Relaxed surfaces of TiTaN2 (P63/mmc)

Miller indices refer to the conventional cell with roughly a = 3.0 Å, c = 10.2 Å. A slab's termination, or an adsorbate's site, needn't be the most stable one. Unless it was free, the lattice is the bulk crystal's, which may come from another functional.

A (10-10) slab (20 N, 10 Ta and 10 Ti atoms), relaxed in PBEsol:
40
Lattice="2.9704 0 0 0 10.3492 0 0 0 28.6196" pbc="T T F"
Ta 1.485 2.587 7.69
N 0 1.222 8.314
N 0 3.953 8.314
Ti 1.485 0.067 9.293
Ti 1.485 5.108 9.293
N 0 6.401 9.963
N 0 9.122 9.963
Ta 0 2.587 10.11
Ta 1.485 7.762 10.757
N 1.485 1.246 10.925
N 1.485 3.929 10.925
Ti 0 5.197 11.751
Ti 0 10.327 11.751
N 1.485 6.435 12.561
N 1.485 9.089 12.561
Ta 1.485 2.587 12.665
Ta 0 7.762 13.388
N 0 1.256 13.487
N 0 3.919 13.487
Ti 1.485 0 14.31
Ti 1.485 5.175 14.31
N 0 6.43 15.133
N 0 9.094 15.133
Ta 0 2.587 15.231
Ta 1.485 7.762 15.954
N 1.485 1.26 16.058
N 1.485 3.914 16.058
Ti 0 0.022 16.869
Ti 0 5.153 16.869
N 1.485 6.42 17.695
N 1.485 9.103 17.695
Ta 1.485 2.587 17.862
Ta 0 7.762 18.509
N 0 1.227 18.657
N 0 3.948 18.657
Ti 1.485 5.241 19.327
Ti 1.485 10.282 19.327
N 0 6.396 20.305
N 0 9.128 20.305
Ta 1.485 7.762 20.929

A (10-11) slab (40 N, 20 Ta and 20 Ti atoms), relaxed in PBEsol:
80
Lattice="5.9407 0 0 1.4852 10.6641 0 0 0 27.3823" pbc="T T F"
Ti 5.943 5.104 7.703
Ta 1.482 2.228 7.852
Ta 4.454 2.226 7.851
N 2.969 0.728 8.14
N 5.94 0.742 8.13
N 1.416 6.041 8.578
N 4.527 6.041 8.579
N 2.969 3.335 8.819
N 5.939 3.392 8.823
Ti 2.975 10.078 8.843
Ti 5.938 10.09 8.835
N 1.496 8.673 9.207
N 4.446 8.672 9.197
Ta 2.972 7.093 9.608
Ta 5.941 7.203 9.691
Ti 1.511 4.39 9.847
Ti 4.426 4.39 9.842
Ta 2.97 1.637 10.248
Ta 5.94 1.698 10.226
N 1.47 0.161 10.71
N 4.471 0.161 10.705
N 2.971 5.404 11.018
N 5.94 5.383 11.043
Ti 1.488 9.382 11.228
Ti 4.454 9.398 11.227
N 1.478 2.774 11.337
N 4.461 2.773 11.338
N 2.973 7.977 11.683
N 5.939 7.976 11.722
Ta 1.489 6.486 12.178
Ta 4.454 6.489 12.175
Ti 2.971 3.785 12.389
Ti 5.939 3.769 12.437
Ta 1.485 1.058 12.711
Ta 4.456 1.058 12.712
N 1.487 10.234 13.202
N 4.454 10.234 13.208
N 1.487 4.775 13.542
N 4.453 4.771 13.551
Ti 2.974 8.804 13.706
Ti 5.938 8.801 13.676
N 2.973 2.17 13.831
N 5.939 2.166 13.84
N 1.484 7.371 14.18
N 4.457 7.371 14.174
Ta 2.97 5.883 14.67
Ta 5.941 5.883 14.671
Ti 1.487 3.172 14.945
Ti 4.455 3.156 14.993
Ta 2.972 0.452 15.207
Ta 5.937 0.455 15.204
N 2.972 9.629 15.66
N 5.938 9.628 15.699
N 2.965 4.168 16.044
N 5.948 4.167 16.045
Ti 1.482 8.223 16.154
Ti 4.457 8.207 16.155
N 1.486 1.557 16.339
N 4.455 1.537 16.364
N 2.955 6.78 16.678
N 5.956 6.78 16.673
Ta 4.456 5.304 17.134
Ta 1.486 5.243 17.156
Ti 3 2.551 17.541
Ti 5.915 2.551 17.536
Ta 2.97 10.402 17.691
Ta 5.939 10.512 17.774
N 1.475 8.932 18.175
N 4.465 8.933 18.185
Ti 2.973 7.515 18.547
Ti 5.936 7.527 18.539
N 1.487 3.549 18.559
N 4.457 3.606 18.564
N 2.899 0.9 18.804
N 6.01 0.9 18.804
N 4.457 6.212 19.242
N 1.486 6.199 19.252
Ta 2.971 4.715 19.531
Ta 5.944 4.713 19.53
Ti 1.483 1.837 19.679

A (20-21) slab (36 N, 18 Ta and 18 Ti atoms), relaxed in PBEsol with the first 30 atoms held:
72
Lattice="2.9704 0 0 1.4852 20.8576 0 0 0 28.137" pbc="T T F"
N 2.97 16.222 11.752
Ti 2.97 4.501 12.024
N 1.485 10.981 11.965
N 2.97 18.878 12.082
N 1.485 13.637 12.295
Ta 1.485 1.827 12.556
Ti 2.97 9.636 12.662
Ta 1.485 17.444 12.768
N 1.485 5.634 13.029
N 2.97 0.393 13.241
Ti 2.97 14.771 13.3
N 1.485 8.29 13.359
N 2.97 3.05 13.572
Ta 1.485 12.097 13.832
Ti 2.97 19.906 13.938
Ta 2.97 6.857 14.045
N 1.485 15.904 14.305
N 2.97 10.664 14.518
Ti 1.485 4.183 14.577
N 1.485 18.561 14.635
N 2.97 13.32 14.848
Ta 2.97 1.51 15.108
Ti 1.485 9.318 15.215
Ta 2.97 17.127 15.321
N 2.97 5.317 15.581
N 1.485 0.076 15.794
N 2.97 7.973 15.912
Ti 1.485 14.453 15.853
N 1.485 2.732 16.124
Ta 2.97 11.78 16.385
Ta 1.485 2.424 7.66
N 2.97 0.983 8.113
N 2.97 3.701 8.451
Ta 1.485 12.688 8.918
Ti 2.97 20.527 8.936
N 2.97 11.25 9.388
N 1.485 19.137 9.37
Ti 1.485 4.737 9.568
N 2.97 13.97 9.686
Ta 2.97 2.122 10.053
Ti 1.485 9.977 10.225
Ta 2.97 17.875 10.269
N 2.97 5.929 10.418
N 1.485 0.689 10.691
Ti 1.485 15.082 10.675
N 2.97 8.622 10.761
N 1.485 3.365 11.022
Ta 2.97 12.415 11.326
Ti 1.485 20.177 11.327
Ta 1.485 7.176 11.403
Ti 1.485 19.615 16.507
Ta 1.485 6.543 16.555
N 2.97 15.586 16.846
Ti 2.97 3.84 17.109
N 1.485 10.31 17.08
N 2.97 18.256 17.179
N 1.485 13.01 17.413
Ta 1.485 1.176 17.748
Ti 2.97 8.949 17.67
Ta 1.485 16.815 17.822
N 1.485 5.012 18.056
Ti 2.97 14.191 18.286
N 1.485 20.6 18.41
N 1.485 7.689 18.527
N 2.97 2.44 18.666
Ti 2.97 19.226 18.933
Ta 2.97 6.2 19.025
N 1.485 15.223 19.416
Ti 1.485 3.766 19.618
N 1.485 17.946 19.767
Ta 2.97 16.507 20.208
N 2.97 4.699 20.411

A (10-12) slab (20 N, 10 Ta and 10 Ti atoms), relaxed in PBEsol:
40
Lattice="2.9704 0 0 0 11.5575 0 0 0 26.7616" pbc="T T F"
N 0 2.629 7.63
Ta 0 0.791 8.515
N 1.485 10.785 8.509
Ti 1.485 3.371 8.589
N 1.485 7.804 8.84
Ti 0 9.263 8.87
Ta 0 6.3 9.271
N 1.485 1.638 9.78
N 0 4.251 10.031
Ta 1.485 11.207 10.731
N 0 9.624 10.861
Ti 0 2.403 11.029
Ti 1.485 8.094 11.008
N 0 6.602 11.325
Ta 1.485 5.01 11.458
N 0 0.495 12.064
N 1.485 3.072 12.396
Ta 0 10.057 13.002
N 1.485 8.488 13.162
Ti 1.485 1.198 13.381
Ti 0 6.977 13.381
N 1.485 5.466 13.6
Ta 0 3.897 13.759
N 1.485 10.882 14.365
N 0 1.902 14.698
Ta 1.485 8.944 15.303
N 0 7.352 15.437
Ti 0 11.551 15.733
Ti 1.485 5.86 15.753
N 0 4.33 15.901
Ta 1.485 2.747 16.031
N 0 9.703 16.731
N 1.485 0.758 16.981
Ta 0 7.654 17.49
Ti 0 4.69 17.891
N 1.485 6.15 17.922
Ta 0 1.606 18.247
Ti 1.485 10.583 18.172
N 1.485 3.169 18.253
N 0 11.325 19.132
